Relaxed point defects in Ba8Mg3Bi5O24 (Pm-3m)

Each is one defect in a periodic cell, named by the atoms that it adds and removes. Nearby atoms may have rearranged, and its site needn't be the most stable one. Unless it was free, the lattice is the bulk crystal's, which may come from another functional.

One O vacancy (Ba16Bi10Mg6O47), relaxed in r2SCAN:
79
Lattice="8.3911 8.3911 0 8.3911 0 8.3911 -16.7822 -16.7822 -16.7822" pbc="T T T"
Ba -10.534 -10.541 -14.606
Ba -6.221 -6.323 -14.525
O -12.584 -14.689 -12.584
O -10.489 -12.587 -12.591
O -8.41 -10.464 -12.593
O -6.328 -8.391 -12.587
Ba -6.221 -10.46 -10.648
Ba -2.242 -6.288 -10.595
O -4.179 -8.397 -10.462
O -8.108 -12.587 -10.36
O -8.413 -8.424 -10.449
Bi -8.388 -16.765 -8.391
O -8.131 -14.663 -8.391
O -8.131 -10.51 -8.391
O -4.291 -10.491 -8.391
Bi -8.388 -8.408 -8.391
Bi -4.21 -8.399 -8.391
O -6.339 -8.276 -8.391
O -2.054 -8.262 -8.391
O -4.209 -6.327 -8.391
O -2.153 -4.196 -8.391
Bi -0.165 -4.196 -8.391
O 0.283 -4.196 -6.422
O -4.289 -12.587 -6.342
O -4.179 -8.397 -6.32
O -0.022 -8.358 -6.333
O -0.022 -0.033 -6.333
Ba -2.242 -6.288 -6.187
Ba 2.17 -2.068 -6.134
Bi -4.212 -12.587 -4.212
O -4.193 -10.484 -4.193
Mg -4.196 -8.391 -4.196
O -2.085 -8.391 -4.196
Bi -0.016 -8.391 -4.196
O -4.193 -6.298 -4.198
O -0.019 -6.318 -4.189
O -2.098 -4.196 -4.191
O 2.082 -4.196 -4.183
O -0.019 -2.073 -4.189
O 2.063 0 -4.196
Mg 0.007 -4.196 -4.133
Ba 2.17 2.068 -2.257
Ba -2.143 -6.242 -2.176
Ba -2.143 -2.149 -2.176
Ba 6.149 -2.104 -2.204
Ba 2.155 -6.216 -2.138
O 0.003 -4.196 -2.061
O 4.187 -4.196 -2.111
Ba 2.155 -2.175 -2.138
O 4.212 0.006 -2.071
Bi 0.012 -4.196 0
O 2.071 -4.196 0
Mg 4.153 -4.196 0
O 4.182 -2.064 0
O 2.053 -0.115 0
O 6.337 -0.129 0
Bi 4.181 0.008 0
O 4.1 2.1 0
O 8.303 2.05 0
Mg 4.423 4.196 0
O 6.353 4.196 0
O 8.303 6.341 0
Ba 2.155 -6.216 2.138
O 4.187 -4.196 2.111
Ba 2.155 -2.175 2.138
O 4.212 0.006 2.071
O 8.394 4.196 2.061
Ba 6.149 -2.104 2.204
Ba 6.248 2.149 2.176
Mg 8.398 4.196 4.133
O 4.198 -2.093 4.193
Mg 4.195 0 4.196
O 6.306 0 4.196
Bi 8.376 0 4.196
O 8.372 2.073 4.189
O 10.473 4.196 4.183
Bi 12.57 4.196 4.212
O 8.369 0.033 6.333
O 12.493 4.196 6.342
